Relaxed surfaces of MnGeTi3O10 (C2/m)

Miller indices refer to the conventional cell with roughly a = 10.1 Å, b = 3.7 Å, c = 18.7 Å, beta = 111.5°. A slab's termination, or an adsorbate's site, needn't be the most stable one. Unless it was free, the lattice is the bulk crystal's, which may come from another functional.

A (110) slab with H2O added as an adsorbate (6 Ge, 2 H, 6 Mn, 61 O and 18 Ti atoms), relaxed in r2SCAN+U with the first 30 atoms held:
93
Lattice="5.3763 0 0 -1.1565 17.6214 0 0 0 24.0407" pbc="T T F"
O 4.642 4.687 6.11
O 3.349 8.274 6.084
O 2.064 11.896 6.061
O 0.806 15.392 6.222
O 0.588 1.196 6.265
O 4.657 10.817 6.729
O 0.551 7.226 6.765
O 3.19 0.193 6.934
O 1.841 3.615 6.851
O 3.405 14.387 6.902
Ti 0.75 5.251 6.976
Ti -0.539 8.852 6.964
Ti 3.554 12.415 6.959
Ge 2.069 1.739 7.138
Mn 2.298 15.935 7.061
O 2.567 5.938 7.484
Ti 2.256 7.882 7.503
O 1.28 9.522 7.482
Ti 0.98 11.469 7.481
O -0.002 13.104 7.525
O 3.757 2.373 7.578
Ti 3.564 4.336 7.559
Ge -0.297 14.978 7.631
O 4.026 16.573 7.612
Mn 4.867 0.792 7.686
O -0.129 4.935 8.496
O 3.947 8.53 8.474
O 2.669 12.03 8.455
O 1.303 15.551 8.518
O 1.067 1.417 8.606
O 0.562 11.272 9.526
O 3.135 4.155 9.615
O 1.85 7.695 9.551
O -0.68 14.806 9.557
O 4.448 0.675 9.66
Ge 0.696 1.271 10.442
Ti 3.473 8.312 10.448
Ti 2.183 11.87 10.407
Mn 0.945 15.408 10.39
Ti 4.706 4.719 10.457
O 4.464 6.683 10.48
O 3.181 10.261 10.481
O 1.976 13.824 10.474
O 0.582 17.263 10.513
O 0.37 3.101 10.562
O -0.15 8.986 11.044
O 3.956 12.567 11.003
O 2.611 16.031 11.023
Mn 3.397 0.261 11.131
O 2.36 1.838 11.105
O 1.133 5.418 11.082
Ti 0.842 7.32 11.091
Ti -0.438 10.906 11.059
Ge 3.663 14.423 11.071
Ti 2.092 3.811 11.302
O -0.109 15.006 11.883
O 5.036 0.864 11.956
O 3.777 4.425 12.037
O 2.469 7.976 11.985
O 1.179 11.511 11.952
O 3.272 14.262 12.935
O 4.453 10.732 13.043
O 3.119 0.061 13.067
O 0.366 7.177 13.062
O 1.686 3.649 13.168
Ge 4.732 0.798 13.799
Mn -0.517 14.859 13.841
O 0.568 13.313 13.949
O -0.812 16.745 13.912
O 4.367 2.573 14.027
Ti 3.294 4.202 14.045
Ti 2.051 7.789 14.034
Ti 0.755 11.331 13.973
O 3.02 6.166 14.068
O 1.75 9.757 14.052
Ge 2.272 13.924 14.402
Mn 0.851 17.355 14.442
O 1.02 1.273 14.558
Ti 4.85 6.83 14.57
Ti 3.573 10.413 14.562
O 1.149 15.48 14.627
O 2.475 12.077 14.695
O 5.05 4.923 14.796
O 3.753 8.47 14.78
Ti 0.687 3.309 14.998
O 3.752 14.503 15.268
O 3.639 0.336 15.371
O -0.326 11.005 15.427
O 0.956 7.432 15.455
O 2.345 3.813 15.563
H 3.59 1.12 15.943
O 0 2.772 16.627
H 0.527 2.858 17.427

A (110) slab with H2O added as an adsorbate (6 Ge, 2 H, 6 Mn, 61 O and 18 Ti atoms), relaxed in r2SCAN+U with the first 30 atoms held:
93
Lattice="5.3763 0 0 -1.1565 17.6214 0 0 0 24.0407" pbc="T T F"
O 4.642 4.687 6.11
O 3.349 8.274 6.084
O 2.064 11.896 6.061
O 0.806 15.392 6.222
O 0.588 1.196 6.265
O 4.657 10.817 6.729
O 0.551 7.226 6.765
O 3.19 0.193 6.934
O 1.841 3.615 6.851
O 3.405 14.387 6.902
Ti 0.75 5.251 6.976
Ti -0.539 8.852 6.964
Ti 3.554 12.415 6.959
Ge 2.069 1.739 7.138
Mn 2.298 15.935 7.061
O 2.567 5.938 7.484
Ti 2.256 7.882 7.503
O 1.28 9.522 7.482
Ti 0.98 11.469 7.481
O -0.002 13.104 7.525
O 3.757 2.373 7.578
Ti 3.564 4.336 7.559
Ge -0.297 14.978 7.631
O 4.026 16.573 7.612
Mn 4.867 0.792 7.686
O -0.129 4.935 8.496
O 3.947 8.53 8.474
O 2.669 12.03 8.455
O 1.303 15.551 8.518
O 1.067 1.417 8.606
O 0.568 11.273 9.532
O 3.128 4.159 9.602
O 1.854 7.697 9.554
O -0.679 14.802 9.56
O 4.442 0.679 9.652
Ti 3.48 8.327 10.448
Ti 2.188 11.882 10.409
Mn 0.945 15.411 10.392
Ge 0.679 1.246 10.452
Ti 4.74 4.74 10.46
O 4.473 6.689 10.477
O 3.193 10.263 10.483
O 1.986 13.823 10.48
O 0.58 17.261 10.496
O 0.357 3.102 10.557
O 3.966 12.569 11.012
O 2.611 16.035 11.017
Mn 3.395 0.257 11.134
O 2.35 1.849 11.085
O 1.129 5.41 11.068
Ti 0.848 7.338 11.093
O -0.142 8.984 11.056
Ti -0.432 10.924 11.07
Ge 3.67 14.434 11.085
Ti 2.118 3.798 11.193
O -0.099 15.008 11.883
O 5.033 0.837 11.963
O 3.751 4.438 12.012
O 2.479 7.972 11.986
O 1.195 11.509 11.955
O 3.284 14.276 12.942
O 3.064 0.08 13.02
O 4.474 10.734 13.048
O 0.388 7.146 13.068
O 1.662 3.654 13.151
Ge 4.672 0.722 13.854
O 4.379 2.592 13.905
Mn -0.506 14.89 13.859
O -0.804 16.736 13.936
Ti 3.362 4.184 14.014
Ti 2.082 7.785 14.038
Ti 0.781 11.341 13.983
O 0.596 13.312 13.964
O 3.059 6.152 14.065
O 1.776 9.744 14.059
Ge 2.286 13.939 14.41
Mn 0.914 17.379 14.483
O 0.967 1.29 14.61
Ti 4.874 6.822 14.577
Ti 3.593 10.42 14.566
O 1.17 15.49 14.632
Ti 0.781 3.268 14.748
O 2.505 12.066 14.695
O -0.316 4.87 14.837
O 3.786 8.452 14.78
O 3.589 0.37 15.308
O 3.77 14.488 15.281
O -0.299 10.994 15.432
O 2.356 3.745 15.522
O 0.989 7.405 15.458
H 4.578 1.818 16.44
O 5.04 2.663 16.608
H 4.314 3.28 16.778

A (110) slab with H2O added as an adsorbate (6 Ge, 2 H, 6 Mn, 61 O and 18 Ti atoms), relaxed in r2SCAN+U with the first 30 atoms held:
93
Lattice="5.3763 0 0 -1.1565 17.6214 0 0 0 24.0407" pbc="T T F"
O 4.642 4.687 6.11
O 3.349 8.274 6.084
O 2.064 11.896 6.061
O 0.806 15.392 6.222
O 0.588 1.196 6.265
O 4.657 10.817 6.729
O 0.551 7.226 6.765
O 3.19 0.193 6.934
O 1.841 3.615 6.851
O 3.405 14.387 6.902
Ti 0.75 5.251 6.976
Ti -0.539 8.852 6.964
Ti 3.554 12.415 6.959
Ge 2.069 1.739 7.138
Mn 2.298 15.935 7.061
O 2.567 5.938 7.484
Ti 2.256 7.882 7.503
O 1.28 9.522 7.482
Ti 0.98 11.469 7.481
O -0.002 13.104 7.525
O 3.757 2.373 7.578
Ti 3.564 4.336 7.559
Ge -0.297 14.978 7.631
O 4.026 16.573 7.612
Mn 4.867 0.792 7.686
O -0.129 4.935 8.496
O 3.947 8.53 8.474
O 2.669 12.03 8.455
O 1.303 15.551 8.518
O 1.067 1.417 8.606
O 0.568 11.269 9.529
O 3.141 4.163 9.588
O 1.855 7.7 9.555
O -0.684 14.811 9.552
O 4.43 0.665 9.667
Ti 3.484 8.329 10.448
Ti 2.191 11.88 10.404
Mn 0.944 15.417 10.388
Ge 0.654 1.232 10.456
O 0.367 3.107 10.531
Ti 4.765 4.742 10.473
O 4.474 6.689 10.487
O 3.195 10.261 10.481
O 1.986 13.823 10.462
O 0.558 17.253 10.53
O 3.966 12.566 10.997
O 2.332 1.846 11.079
Ti 2.144 3.786 11.134
O 1.141 5.412 11.058
Ti 0.851 7.34 11.092
O -0.14 8.985 11.057
Ti -0.428 10.925 11.067
Ge 3.661 14.431 11.068
O 2.601 16.031 11.05
Mn 3.374 0.261 11.188
O -0.094 14.972 11.864
O 4.991 0.898 11.986
O 3.764 4.4 12.012
O 2.478 7.979 11.987
O 1.199 11.505 11.951
O 3.298 14.247 12.933
O 3.004 0.12 13.074
O 1.659 3.655 13.084
O 0.389 7.15 13.068
O 4.479 10.744 13.051
Mn -0.486 14.894 13.796
O -0.792 16.732 13.823
Ge 4.623 0.687 13.882
O 0.614 13.306 13.938
O 4.324 2.574 14.024
Ti 2.081 7.802 14.036
Ti 0.785 11.355 13.979
Ti 3.346 4.207 14.061
O 3.054 6.163 14.06
O 1.787 9.756 14.062
Ge 2.311 13.941 14.407
O 0.915 1.301 14.644
Ti 0.768 3.263 14.575
Ti 4.876 6.826 14.576
Ti 3.604 10.427 14.572
O 1.18 15.462 14.596
Mn 0.873 17.347 14.625
O 2.517 12.081 14.715
O 5.046 4.863 14.815
O 3.791 8.458 14.778
O 3.801 14.535 15.269
O 3.623 0.253 15.365
O -0.288 11.004 15.434
O 2.258 3.78 15.48
O 0.988 7.414 15.456
H -0.488 16.047 16.321
O -0.089 16.934 16.419
H -0.866 17.518 16.458

A (110) slab with NH3 added as an adsorbate (6 Ge, 3 H, 6 Mn, 1 N, 60 O and 18 Ti atoms), relaxed in r2SCAN+U with the first 30 atoms held:
94
Lattice="5.3763 0 0 -1.1565 17.6214 0 0 0 24.0407" pbc="T T F"
O 4.642 4.687 6.11
O 3.349 8.274 6.084
O 2.064 11.896 6.061
O 0.806 15.392 6.222
O 0.588 1.196 6.265
O 4.657 10.817 6.729
O 0.551 7.226 6.765
O 3.19 0.193 6.934
O 1.841 3.615 6.851
O 3.405 14.387 6.902
Ti 0.75 5.251 6.976
Ti -0.539 8.852 6.964
Ti 3.554 12.415 6.959
Ge 2.069 1.739 7.138
Mn 2.298 15.935 7.061
O 2.567 5.938 7.484
Ti 2.256 7.882 7.503
O 1.28 9.522 7.482
Ti 0.98 11.469 7.481
O -0.002 13.104 7.525
O 3.757 2.373 7.578
Ti 3.564 4.336 7.559
Ge -0.297 14.978 7.631
O 4.026 16.573 7.612
Mn 4.867 0.792 7.686
O -0.129 4.935 8.496
O 3.947 8.53 8.474
O 2.669 12.03 8.455
O 1.303 15.551 8.518
O 1.067 1.417 8.606
O 1.857 7.696 9.55
O 0.564 11.28 9.523
O 3.142 4.17 9.584
O -0.696 14.806 9.572
O 4.448 0.66 9.657
Ti 3.487 8.326 10.444
Ti 2.189 11.887 10.4
Mn 0.924 15.412 10.397
Ge 0.674 1.237 10.456
O 0.368 3.104 10.536
Ti 4.77 4.743 10.472
O 4.476 6.687 10.484
O 3.195 10.262 10.472
O 1.969 13.822 10.496
O 0.574 17.262 10.509
O 2.359 1.856 11.046
O -0.136 8.984 11.04
O 3.957 12.569 11.023
Mn 3.399 0.261 11.145
Ti 2.15 3.79 11.129
O 1.143 5.412 11.059
Ti 0.854 7.342 11.087
Ti -0.437 10.926 11.057
Ge 3.639 14.434 11.133
O 2.588 16.031 11.069
O 1.201 11.492 11.941
O -0.128 15.014 11.885
O 5.022 0.873 11.982
O 3.766 4.402 12.009
O 2.483 7.972 11.982
O 3.01 0.206 13.014
O 4.494 10.712 13.028
O 3.278 14.241 13.018
O 1.662 3.643 13.085
O 0.388 7.152 13.066
Mn -0.491 14.878 13.828
Ge 4.624 0.708 13.914
Ti 0.809 11.364 13.94
O 0.634 13.308 13.92
O -0.857 16.731 13.925
O 4.327 2.582 14.022
Ti 2.076 7.805 14.032
O 1.793 9.734 14.038
Ti 3.344 4.216 14.058
O 3.057 6.158 14.052
Mn 0.868 17.377 14.447
Ti 3.622 10.408 14.547
O 1.178 15.539 14.533
Ti 0.771 3.265 14.579
Ti 4.876 6.822 14.574
Ge 2.295 13.933 14.593
O 0.91 1.3 14.657
O 2.532 12.017 14.705
O 5.048 4.863 14.82
O 3.79 8.444 14.797
O 3.517 0.279 15.317
O 3.892 14.467 15.319
O -0.275 11.023 15.414
O 2.26 3.79 15.482
O 0.989 7.408 15.457
H 0.484 13.898 16.418
N 1.499 13.823 16.5
H 1.737 12.945 16.947
H 1.855 14.598 17.05

A (110) slab with NH3 added as an adsorbate (6 Ge, 3 H, 6 Mn, 1 N, 60 O and 18 Ti atoms), relaxed in r2SCAN+U with the first 30 atoms held:
94
Lattice="5.3763 0 0 -1.1565 17.6214 0 0 0 24.0407" pbc="T T F"
O 4.642 4.687 6.11
O 3.349 8.274 6.084
O 2.064 11.896 6.061
O 0.806 15.392 6.222
O 0.588 1.196 6.265
O 4.657 10.817 6.729
O 0.551 7.226 6.765
O 3.19 0.193 6.934
O 1.841 3.615 6.851
O 3.405 14.387 6.902
Ti 0.75 5.251 6.976
Ti -0.539 8.852 6.964
Ti 3.554 12.415 6.959
Ge 2.069 1.739 7.138
Mn 2.298 15.935 7.061
O 2.567 5.938 7.484
Ti 2.256 7.882 7.503
O 1.28 9.522 7.482
Ti 0.98 11.469 7.481
O -0.002 13.104 7.525
O 3.757 2.373 7.578
Ti 3.564 4.336 7.559
Ge -0.297 14.978 7.631
O 4.026 16.573 7.612
Mn 4.867 0.792 7.686
O -0.129 4.935 8.496
O 3.947 8.53 8.474
O 2.669 12.03 8.455
O 1.303 15.551 8.518
O 1.067 1.417 8.606
O 0.565 11.273 9.529
O 3.132 4.16 9.603
O 1.854 7.697 9.551
O -0.682 14.803 9.558
O 4.443 0.676 9.654
Ti 3.481 8.325 10.447
Ti 2.184 11.881 10.407
Mn 0.94 15.411 10.392
Ge 0.677 1.245 10.454
Ti 4.742 4.736 10.464
O 4.471 6.688 10.478
O 3.188 10.262 10.482
O 1.98 13.822 10.478
O 0.576 17.261 10.499
O 0.362 3.101 10.554
O -0.144 8.984 11.05
O 3.962 12.568 11.008
O 2.608 16.034 11.018
Mn 3.395 0.259 11.135
O 2.352 1.848 11.082
O 1.133 5.411 11.068
Ti 0.847 7.335 11.087
Ti -0.436 10.923 11.065
Ge 3.664 14.434 11.082
Ti 2.123 3.796 11.196
O -0.107 15.006 11.883
O 5.026 0.848 11.971
O 3.762 4.427 12.018
O 2.476 7.971 11.986
O 1.189 11.506 11.954
O 3.271 14.267 12.938
O 3.059 0.076 13.015
O 4.463 10.732 13.043
O 1.67 3.648 13.138
O 0.379 7.156 13.06
Ge 4.658 0.713 13.869
Mn -0.522 14.881 13.856
O -0.827 16.723 13.936
O 4.364 2.582 13.962
Ti 3.342 4.188 14.029
Ti 2.069 7.787 14.034
Ti 0.767 11.338 13.978
O 0.581 13.303 13.957
O 3.043 6.153 14.066
O 1.764 9.741 14.058
Ge 2.271 13.932 14.404
Mn 0.896 17.365 14.465
O 0.962 1.278 14.602
Ti 4.861 6.824 14.563
Ti 3.581 10.418 14.56
O 1.153 15.478 14.628
Ti 0.76 3.267 14.734
O 2.49 12.062 14.695
O -0.318 4.88 14.81
O 3.772 8.452 14.779
O 3.556 0.335 15.309
O 3.754 14.478 15.279
O -0.314 10.991 15.43
O 2.333 3.763 15.524
O 0.973 7.404 15.455
H 4.538 1.934 16.547
N 5.174 2.717 16.717
H 4.61 3.48 17.077
H 0.46 2.44 17.432

A (110) slab with NH3 added as an adsorbate (6 Ge, 3 H, 6 Mn, 1 N, 60 O and 18 Ti atoms), relaxed in r2SCAN+U with the first 30 atoms held:
94
Lattice="5.3763 0 0 -1.1565 17.6214 0 0 0 24.0407" pbc="T T F"
O 4.642 4.687 6.11
O 3.349 8.274 6.084
O 2.064 11.896 6.061
O 0.806 15.392 6.222
O 0.588 1.196 6.265
O 4.657 10.817 6.729
O 0.551 7.226 6.765
O 3.19 0.193 6.934
O 1.841 3.615 6.851
O 3.405 14.387 6.902
Ti 0.75 5.251 6.976
Ti -0.539 8.852 6.964
Ti 3.554 12.415 6.959
Ge 2.069 1.739 7.138
Mn 2.298 15.935 7.061
O 2.567 5.938 7.484
Ti 2.256 7.882 7.503
O 1.28 9.522 7.482
Ti 0.98 11.469 7.481
O -0.002 13.104 7.525
O 3.757 2.373 7.578
Ti 3.564 4.336 7.559
Ge -0.297 14.978 7.631
O 4.026 16.573 7.612
Mn 4.867 0.792 7.686
O -0.129 4.935 8.496
O 3.947 8.53 8.474
O 2.669 12.03 8.455
O 1.303 15.551 8.518
O 1.067 1.417 8.606
O 0.558 11.268 9.521
O 4.435 0.658 9.642
O 3.132 4.164 9.584
O 1.846 7.698 9.552
O -0.684 14.808 9.562
Ge 0.645 1.221 10.445
Ti 3.473 8.315 10.446
Ti 2.18 11.87 10.399
Mn 0.949 15.435 10.378
O 0.353 3.104 10.529
Ti 4.753 4.728 10.471
O 4.459 6.687 10.486
O 3.183 10.258 10.472
O 1.963 13.812 10.469
O 0.564 17.245 10.529
O 3.955 12.564 11.001
O 2.604 16.015 11.047
O 2.327 1.847 11.066
Ti 2.133 3.774 11.129
O 1.129 5.413 11.052
Ti 0.84 7.325 11.085
O -0.153 8.982 11.051
Ti -0.44 10.909 11.051
Ge 3.638 14.421 11.054
Mn 3.379 0.268 11.213
O 1.184 11.478 11.945
O -0.118 14.99 11.877
O 5.014 0.882 11.982
O 3.745 4.402 12.01
O 2.458 7.98 11.988
O 3.297 14.226 12.946
O 3.002 0.119 13.025
O 4.445 10.718 13.042
O 1.628 3.655 13.074
O 0.364 7.14 13.063
Mn -0.462 14.917 13.725
Ge 4.559 0.671 13.883
O 0.527 13.272 13.867
O -0.854 16.686 13.903
O 4.275 2.575 14.007
Ti 2.05 7.78 14.031
Ti 0.738 11.326 13.961
Ti 3.307 4.188 14.057
O 3.018 6.162 14.062
O 1.749 9.752 14.075
Ge 2.213 13.898 14.329
O 1.192 15.423 14.516
O 0.854 1.3 14.619
Ti 0.727 3.243 14.559
Ti 4.847 6.807 14.569
Ti 3.568 10.404 14.563
O 2.473 12.099 14.693
Mn 0.792 17.353 14.74
O 5.009 4.858 14.808
O 3.76 8.457 14.77
O 3.728 14.486 15.321
O 3.593 0.255 15.376
O -0.337 11.003 15.425
O 2.211 3.763 15.473
O 0.952 7.404 15.453
H 3.637 15.319 15.819
N 0.09 16.991 16.483
H 0.565 0.102 16.68
H 0.864 17.157 17.126

A (110) slab with NH3 added as an adsorbate (6 Ge, 3 H, 6 Mn, 1 N, 60 O and 18 Ti atoms), relaxed in r2SCAN+U with the first 30 atoms held:
94
Lattice="5.3763 0 0 -1.1565 17.6214 0 0 0 24.0407" pbc="T T F"
O 4.642 4.687 6.11
O 3.349 8.274 6.084
O 2.064 11.896 6.061
O 0.806 15.392 6.222
O 0.588 1.196 6.265
O 4.657 10.817 6.729
O 0.551 7.226 6.765
O 3.19 0.193 6.934
O 1.841 3.615 6.851
O 3.405 14.387 6.902
Ti 0.75 5.251 6.976
Ti -0.539 8.852 6.964
Ti 3.554 12.415 6.959
Ge 2.069 1.739 7.138
Mn 2.298 15.935 7.061
O 2.567 5.938 7.484
Ti 2.256 7.882 7.503
O 1.28 9.522 7.482
Ti 0.98 11.469 7.481
O -0.002 13.104 7.525
O 3.757 2.373 7.578
Ti 3.564 4.336 7.559
Ge -0.297 14.978 7.631
O 4.026 16.573 7.612
Mn 4.867 0.792 7.686
O -0.129 4.935 8.496
O 3.947 8.53 8.474
O 2.669 12.03 8.455
O 1.303 15.551 8.518
O 1.067 1.417 8.606
O 0.565 11.269 9.527
O 3.139 4.163 9.585
O 1.852 7.7 9.553
O -0.685 14.809 9.555
O 4.432 0.665 9.663
Ti 3.48 8.327 10.447
Ti 2.187 11.881 10.402
Mn 0.941 15.419 10.391
Ge 0.654 1.227 10.454
O 0.362 3.105 10.531
Ti 4.764 4.739 10.471
O 4.469 6.688 10.486
O 3.19 10.259 10.481
O 1.98 13.821 10.466
O 0.561 17.253 10.53
O 3.963 12.565 10.998
O 2.6 16.029 11.049
O 2.334 1.848 11.078
Ti 2.142 3.782 11.125
O 1.138 5.413 11.052
Ti 0.847 7.337 11.086
O -0.144 8.983 11.054
Ti -0.434 10.924 11.061
Ge 3.657 14.433 11.068
Mn 3.378 0.262 11.191
O -0.104 14.978 11.873
O 5.001 0.89 11.99
O 3.76 4.398 12.012
O 2.471 7.974 11.988
O 1.192 11.503 11.951
O 3.284 14.241 12.931
O 4.466 10.738 13.045
O 3.004 0.119 13.058
O 1.647 3.662 13.075
O 0.377 7.145 13.065
Mn -0.507 14.886 13.809
Ge 4.605 0.681 13.885
O 0.592 13.296 13.944
O -0.821 16.722 13.871
O 4.305 2.573 14.023
Ti 2.066 7.793 14.031
Ti 0.771 11.344 13.973
Ti 3.33 4.202 14.055
O 3.038 6.157 14.061
O 1.771 9.745 14.06
Ge 2.29 13.929 14.397
O 0.901 1.306 14.627
Ti 0.75 3.261 14.558
Ti 4.861 6.821 14.571
Ti 3.589 10.419 14.563
O 1.167 15.453 14.59
Mn 0.854 17.347 14.623
O 2.502 12.066 14.706
O 5.028 4.86 14.816
O 3.774 8.45 14.779
O 3.77 14.509 15.276
O 3.591 0.266 15.369
O -0.306 10.997 15.431
O 2.237 3.768 15.476
O 0.971 7.405 15.455
H -0.585 16.179 16.394
N 0.059 16.968 16.474
H 0.699 0.16 16.79
H 0.808 16.753 17.121

A (110) slab (6 Ge, 6 Mn, 60 O and 18 Ti atoms), relaxed in r2SCAN+U with the first 30 atoms held:
90
Lattice="5.3763 0 0 -1.1565 17.6214 0 0 0 24.0407" pbc="T T F"
O 4.642 4.687 6.11
O 3.349 8.274 6.084
O 2.064 11.896 6.061
O 0.806 15.392 6.222
O 0.588 1.196 6.265
O 4.657 10.817 6.729
O 0.551 7.226 6.765
O 3.19 0.193 6.934
O 1.841 3.615 6.851
O 3.405 14.387 6.902
Ti 0.75 5.251 6.976
Ti -0.539 8.852 6.964
Ti 3.554 12.415 6.959
Ge 2.069 1.739 7.138
Mn 2.298 15.935 7.061
O 2.567 5.938 7.484
Ti 2.256 7.882 7.503
O 1.28 9.522 7.482
Ti 0.98 11.469 7.481
O -0.002 13.104 7.525
O 3.757 2.373 7.578
Ti 3.564 4.336 7.559
Ge -0.297 14.978 7.631
O 4.026 16.573 7.612
Mn 4.867 0.792 7.686
O -0.129 4.935 8.496
O 3.947 8.53 8.474
O 2.669 12.03 8.455
O 1.303 15.551 8.518
O 1.067 1.417 8.606
O 0.564 11.271 9.529
O 3.141 4.165 9.588
O 1.853 7.699 9.553
O -0.686 14.805 9.558
O 4.442 0.67 9.659
Ti 3.48 8.327 10.447
Ti 2.182 11.881 10.407
Mn 0.935 15.413 10.396
Ge 0.67 1.237 10.46
O 0.368 3.104 10.537
Ti 4.766 4.742 10.473
O 4.472 6.687 10.486
O 3.187 10.26 10.482
O 1.976 13.822 10.474
O 0.57 17.26 10.51
O 3.96 12.567 11.002
O 2.601 16.034 11.035
Mn 3.393 0.26 11.147
O 2.352 1.85 11.065
Ti 2.147 3.79 11.135
O 1.141 5.411 11.059
Ti 0.848 7.342 11.092
O -0.144 8.984 11.053
Ti -0.437 10.927 11.067
Ge 3.657 14.434 11.08
O -0.115 15 11.883
O 5.014 0.867 11.984
O 3.765 4.399 12.012
O 2.475 7.971 11.986
O 1.187 11.507 11.953
O 3.261 14.253 12.934
O 3.023 0.127 13.025
O 4.459 10.733 13.044
O 1.66 3.641 13.088
O 0.379 7.143 13.066
Ge 4.623 0.695 13.914
Mn -0.54 14.88 13.854
O -0.857 16.721 13.928
O 4.331 2.569 14.02
Ti 2.072 7.788 14.036
Ti 0.764 11.335 13.983
O 0.57 13.298 13.964
Ti 3.348 4.204 14.062
O 3.048 6.15 14.058
O 1.761 9.735 14.056
Ge 2.258 13.932 14.401
Mn 0.872 17.359 14.478
O 0.922 1.285 14.641
Ti 0.773 3.257 14.584
Ti 4.867 6.821 14.577
Ti 3.577 10.419 14.563
O 1.136 15.479 14.604
O 2.486 12.057 14.69
O 5.048 4.855 14.813
O 3.777 8.447 14.774
O 3.519 0.279 15.321
O 3.737 14.476 15.275
O -0.315 10.985 15.431
O 2.264 3.777 15.482
O 0.981 7.398 15.456
